Relaxed structures from a DFT study of these cases:
- Ta on Cu's site in CuAl2 (I4/mcm)
- Ta on Al's site in CuAl2 (I4/mcm)

They can include metastable forms and reference structures, such as a clean host or a free molecule. Learned potentials proposed many of the starting structures, and made any amorphous part.

A periodic cell (Al128Cu63Ta), relaxed in r2SCAN:
192
Lattice="-12.0028 0 -9.6007 0 12.0028 -9.6007 12.0028 0 -9.6007" pbc="T T T"
Al 0.967 9.947 -26.362
Al -2.055 11.036 -26.362
Al 0.959 8.056 -24.006
Al -0.959 9.954 -23.973
Al -3.946 11.044 -24.006
Al 2.049 11.044 -23.973
Cu 0 6.028 -22.809
Cu -3.003 8.999 -22.795
Cu 3.004 9 -22.795
Al 2.046 6.961 -21.606
Al -0.957 8.06 -21.607
Al -5.041 9.957 -21.606
Al 0.962 9.964 -21.592
Al -2.039 11.041 -21.592
Al 3.943 11.046 -21.607
Cu 0 6.023 -20.402
Cu -3.006 8.997 -20.402
Cu 3.006 8.997 -20.402
Al 1.002 2.148 -19.165
Al -0.991 4.006 -19.177
Al 2.031 5.042 -19.193
Al -3.969 5.067 -19.192
Al -2.046 6.961 -19.197
Al 3.958 6.954 -19.202
Al -5.049 8.045 -19.202
Al 6.936 8.033 -19.192
Al 0.957 8.06 -19.196
Al -6.961 9.972 -19.193
Al -0.962 9.964 -19.211
Al 5.041 9.957 -19.197
Al -9.855 11.001 -19.165
Al -3.943 11.046 -19.196
Al 2.039 11.041 -19.211
Al 7.997 11.012 -19.177
Cu -3.008 3.029 -17.989
Cu 3.029 3.008 -17.989
Cu -6.001 6.001 -17.998
Cu 0 6.028 -17.994
Cu 6.001 6.001 -17.998
Cu -8.994 8.974 -17.989
Cu -3.004 9 -18.009
Cu 3.003 8.999 -18.009
Cu 8.974 8.994 -17.989
Cu 0 0 -17.927
Al 2.055 0.967 -16.761
Al -0.967 2.055 -16.761
Al 5.066 2.056 -16.784
Al 0.952 3.946 -16.811
Al -5.047 3.96 -16.795
Al 3.96 5.047 -16.795
Al -2.056 5.066 -16.784
Al -9.947 6.937 -16.784
Al -3.964 6.963 -16.804
Al 2.048 6.958 -16.799
Al 8.042 6.956 -16.795
Al -6.956 8.042 -16.795
Al 5.04 8.039 -16.804
Al -0.959 8.056 -16.797
Al 6.937 9.947 -16.784
Al -5.044 9.955 -16.799
Al 0.959 9.954 -16.831
Al -2.049 11.044 -16.831
Al 3.946 11.044 -16.797
Al -8.057 11.05 -16.811
Cu 0 0 -15.563
Cu -3.011 3.005 -15.588
Cu 3.005 3.011 -15.588
Cu -6.001 6.001 -15.601
Cu 0.005 6.001 -15.601
Cu 6.001 6.001 -15.601
Cu -8.992 8.998 -15.588
Cu -3.011 8.998 -15.615
Cu 3.005 8.992 -15.615
Cu 8.998 8.992 -15.588
Cu -6.001 11.998 -15.601
Al -2.049 0.959 -14.372
Al 3.946 0.959 -14.406
Al -5.044 2.048 -14.403
Al 0.959 2.049 -14.372
Al 6.937 2.056 -14.418
Al -0.959 3.946 -14.406
Al -6.956 3.96 -14.408
Al 5.04 3.964 -14.399
Al -3.964 5.04 -14.399
Al 2.048 5.044 -14.403
Al 8.042 5.047 -14.408
Al -9.947 5.066 -14.418
Al -2.056 6.937 -14.418
Al -8.039 6.963 -14.399
Al 3.96 6.956 -14.408
Al 9.955 6.958 -14.403
Al -5.047 8.042 -14.408
Al 6.963 8.039 -14.399
Al 0.952 8.057 -14.392
Al -0.967 9.947 -14.441
Al 5.066 9.947 -14.418
Al -6.958 9.955 -14.403
Al 2.055 11.036 -14.441
Al -3.946 11.05 -14.392
Cu -5.975 0 -13.209
Cu 0 0 -13.191
Cu 5.975 0 -13.209
Cu -8.994 3.029 -13.214
Cu -3.004 3.003 -13.194
Cu 3.003 3.004 -13.194
Cu 8.974 3.008 -13.214
Cu -6.001 6.001 -13.205
Cu 0 5.975 -13.209
Cu 6.001 6.001 -13.205
Cu -3.008 8.974 -13.214
Cu 3.029 8.994 -13.214
Al -9.855 1.002 -12.037
Al -3.943 0.957 -12.006
Al 2.039 0.962 -11.991
Al 7.997 0.991 -12.026
Al -6.961 2.031 -12.009
Al -0.962 2.039 -11.991
Al 5.041 2.046 -12.005
Al 11.001 2.148 -12.037
Al 0.957 3.943 -12.006
Al -11.012 4.006 -12.026
Al -5.049 3.958 -12.001
Al 6.936 3.969 -12.011
Al -2.046 5.041 -12.005
Al 3.958 5.049 -12.001
Al 9.972 5.042 -12.009
Al -8.033 5.067 -12.011
Al -3.969 6.936 -12.011
Al 2.031 6.961 -12.009
Al 8.045 6.954 -12.001
Al -6.954 8.045 -12.001
Al -0.991 7.997 -12.026
Al 5.067 8.033 -12.011
Al 1.002 9.855 -12.037
Al -5.042 9.972 -12.009
Al -2.148 11.001 -12.037
Al 4.006 11.012 -12.026
Cu -5.979 0 -10.801
Cu 0 0 -10.801
Cu 5.979 0 -10.801
Cu -3.006 3.006 -10.801
Cu 3.006 3.006 -10.801
Cu -8.951 3.052 -10.801
Cu 8.951 3.052 -10.801
Cu -6.001 6.001 -10.801
Cu 0 5.979 -10.801
Cu 6.001 6.001 -10.801
Cu -3.052 8.951 -10.801
Cu 3.052 8.951 -10.801
Al -7.997 0.991 -9.576
Al -2.039 0.962 -9.61
Al 3.943 0.957 -9.596
Al 9.855 1.002 -9.564
Al -5.041 2.046 -9.597
Al 0.962 2.039 -9.61
Al 6.961 2.031 -9.593
Al -0.957 3.943 -9.596
Al -6.936 3.969 -9.591
Al 5.049 3.958 -9.601
Al -3.958 5.049 -9.601
Al 2.046 5.041 -9.597
Al 3.969 6.936 -9.591
Al -2.031 6.961 -9.593
Al 0.991 7.997 -9.576
Al -1.002 9.855 -9.564
Cu -5.975 0 -8.393
Cu 0 0 -8.411
Cu 5.975 0 -8.393
Cu -3.003 3.004 -8.408
Cu 3.004 3.003 -8.408
Cu 0 5.975 -8.393
Al -3.946 0.959 -7.196
Al 2.049 0.959 -7.23
Al 8.057 0.952 -7.21
Al -0.959 2.049 -7.23
Al 5.044 2.048 -7.198
Al 0.959 3.946 -7.196
Al -5.04 3.964 -7.203
Al -2.048 5.044 -7.198
Al 3.964 5.04 -7.203
Al -0.952 8.057 -7.21
Cu 0 0 -6.039
Cu 6.001 0.005 -6
Cu -3.005 3.011 -6.014
Cu 3.011 3.005 -6.014
Cu -0.005 6.001 -6
Al -2.055 0.967 -4.84
Al 3.946 0.952 -4.791
Al 0.967 2.055 -4.84
Al -0.952 3.946 -4.791
Cu 0 0 -3.675
Ta 0 0 -1.2

A periodic cell (Al127Cu64Ta), relaxed in r2SCAN:
192
Lattice="-12.0028 0 -9.6007 0 12.0028 -9.6007 12.0028 0 -9.6007" pbc="T T T"
Al 0.989 9.991 -26.389
Al -2.034 11.054 -26.408
Al 0.963 8.055 -24.011
Al -0.947 9.965 -24.011
Al -3.97 11.038 -24.002
Al 2.056 11.058 -24
Cu 0.007 6.019 -22.806
Cu -2.983 9.009 -22.806
Cu 3.003 9.006 -22.796
Cu -6.039 11.977 -22.8
Al 0.947 3.967 -21.602
Al -2.033 5.054 -21.602
Al -3.948 6.969 -21.602
Al 2.051 6.957 -21.602
Al -0.95 8.052 -21.602
Al -5.035 9.949 -21.602
Al 0.958 9.96 -21.602
Al 6.944 9.961 -21.602
Al -2.045 11.053 -21.602
Al 3.967 11.057 -21.602
Cu 0.007 6.019 -20.397
Cu -2.983 9.009 -20.397
Cu 3.003 9.006 -20.407
Cu -6.039 11.977 -20.404
Al -10.015 10.99 -19.252
Al 0.936 2.055 -19.19
Al -0.958 3.979 -19.197
Al 2.035 5.032 -19.202
Al -3.947 5.055 -19.192
Al -2.035 6.967 -19.196
Al 3.953 6.951 -19.204
Al -5.023 8.044 -19.197
Al 6.937 8.033 -19.189
Al 0.963 8.055 -19.193
Al -6.947 9.938 -19.19
Al -0.947 9.965 -19.193
Al 5.048 9.967 -19.206
Al -3.97 11.038 -19.202
Al 8.055 11.049 -19.207
Al 2.056 11.058 -19.203
Cu -0.005 0.022 -17.98
Cu -3.003 3.003 -17.998
Cu 2.993 2.997 -18
Cu -5.999 5.999 -17.998
Cu 0.004 6.015 -17.99
Cu 5.995 5.99 -18.003
Cu -8.98 8.997 -17.98
Cu -2.987 9.006 -17.99
Cu 3.012 9.004 -18.017
Cu 9.031 9.006 -18.017
Cu -6.005 11.995 -18
Al 2.045 0.953 -16.804
Al -0.956 2.062 -16.778
Al -5.05 3.952 -16.801
Al 0.959 3.974 -16.792
Al -2.042 5.046 -16.797
Al 3.95 5.048 -16.805
Al -9.951 6.968 -16.808
Al -3.956 6.96 -16.797
Al 2.052 6.968 -16.795
Al 8.047 6.96 -16.806
Al -6.94 8.046 -16.778
Al 5.063 8.046 -16.825
Al -0.934 8.068 -16.793
Al -5.028 9.961 -16.792
Al 0.989 9.991 -16.814
Al 6.975 9.961 -16.81
Al -8.049 11.047 -16.804
Al 3.954 11.047 -16.799
Al -2.034 11.054 -16.795
Cu 0.002 0.012 -15.586
Cu -3.012 2.994 -15.599
Cu 3.001 3.003 -15.602
Cu -6.008 5.99 -15.599
Cu 0.004 6.03 -15.585
Cu 6.004 5.999 -15.604
Cu -8.99 9.004 -15.586
Cu -2.972 9.006 -15.585
Cu 3.023 8.997 -15.623
Cu 9.015 9.006 -15.613
Cu 5.998 11.995 -15.603
Al -2.051 0.952 -14.399
Al 3.966 0.965 -14.398
Al -5.063 2.03 -14.399
Al 0.965 2.047 -14.397
Al 6.961 2.046 -14.404
Al -6.972 3.939 -14.399
Al -0.969 3.936 -14.414
Al 5.046 3.961 -14.404
Al -9.967 5.032 -14.401
Al -3.979 5.023 -14.397
Al 2.047 5.054 -14.396
Al 8.056 5.055 -14.411
Al -2.088 6.914 -14.418
Al -8.05 6.951 -14.399
Al 3.985 6.954 -14.413
Al 9.967 6.967 -14.407
Al -5.066 8.033 -14.414
Al 6.98 8.044 -14.406
Al 0.971 8.073 -14.383
Al 5.056 9.938 -14.413
Al -6.955 9.967 -14.397
Al -0.929 9.973 -14.383
Al -3.948 11.049 -14.396
Al 1.988 10.99 -14.35
Cu 0.004 0.003 -13.195
Cu 6.018 0.007 -13.2
Cu -9.027 2.963 -13.199
Cu -3.018 2.983 -13.198
Cu 3.007 3.017 -13.2
Cu 8.993 3.022 -13.204
Cu -6.019 5.984 -13.198
Cu -0.018 5.955 -13.208
Cu 6.022 5.992 -13.204
Cu -3.047 8.984 -13.208
Cu 3.052 8.953 -13.215
Al -3.986 0.938 -12.001
Al 2.054 0.966 -12.001
Al 8.068 0.961 -12.001
Al -6.982 2.02 -12.001
Al -0.965 2.042 -12.001
Al 5.051 2.05 -12.001
Al 11.026 2.08 -12.001
Al -5.07 3.932 -12.001
Al 0.959 3.943 -12.001
Al 6.961 3.96 -12.001
Al -8.064 5.016 -12.001
Al -2.062 5.027 -12.001
Al 3.962 5.068 -12.001
Al -3.975 6.94 -12.001
Al 2.016 6.969 -12.001
Al -1.099 7.904 -12.001
Al -6.96 8.037 -12.001
Al 5.08 8.026 -12.001
Ta 0.792 9.794 -12.001
Al -2.033 11.018 -12.001
Al 3.89 10.994 -12.001
Cu 0.004 0.003 -10.806
Cu 6.018 0.007 -10.801
Cu -9.027 2.963 -10.803
Cu -3.018 2.983 -10.804
Cu 3.007 3.017 -10.801
Cu 8.993 3.022 -10.797
Cu -6.019 5.984 -10.804
Cu -0.018 5.955 -10.794
Cu 6.022 5.992 -10.797
Cu -3.047 8.984 -10.794
Cu 3.052 8.953 -10.786
Al -8.095 0.907 -9.59
Al -2.051 0.952 -9.603
Al 3.966 0.965 -9.604
Al 9.955 0.984 -9.589
Al -5.063 2.03 -9.603
Al 0.965 2.047 -9.605
Al 6.961 2.046 -9.598
Al -6.972 3.939 -9.603
Al -0.969 3.936 -9.588
Al 5.046 3.961 -9.598
Al -3.979 5.023 -9.605
Al 2.047 5.054 -9.606
Al -2.088 6.914 -9.584
Al 3.985 6.954 -9.589
Al 0.971 8.073 -9.619
Al -0.929 9.973 -9.619
Cu 0.002 0.012 -8.416
Cu 6.004 0 -8.4
Cu -3.012 2.994 -8.403
Cu 3.001 3.003 -8.4
Cu 0.004 6.03 -8.416
Al -3.954 0.949 -7.205
Al 8.049 0.949 -7.197
Al 2.045 0.953 -7.198
Al -6.968 2.034 -7.211
Al 5.035 2.034 -7.19
Al -0.956 2.062 -7.224
Al -5.05 3.952 -7.201
Al 0.959 3.974 -7.209
Al -2.042 5.046 -7.205
Al 3.95 5.048 -7.197
Al -0.934 8.068 -7.209
Cu -5.999 0 -6.001
Cu -0.005 0.022 -6.022
Cu -3.003 3.003 -6.003
Cu 2.993 2.997 -6.002
Cu 0.004 6.015 -6.012
Al 3.908 0.907 -4.811
Al -2.048 0.984 -4.812
Al 0.936 2.055 -4.812
Al -0.958 3.979 -4.805
Cu -0.049 0.051 -3.615
Al 1.992 0.889 -2.4
Cu -0.049 0.051 -1.186
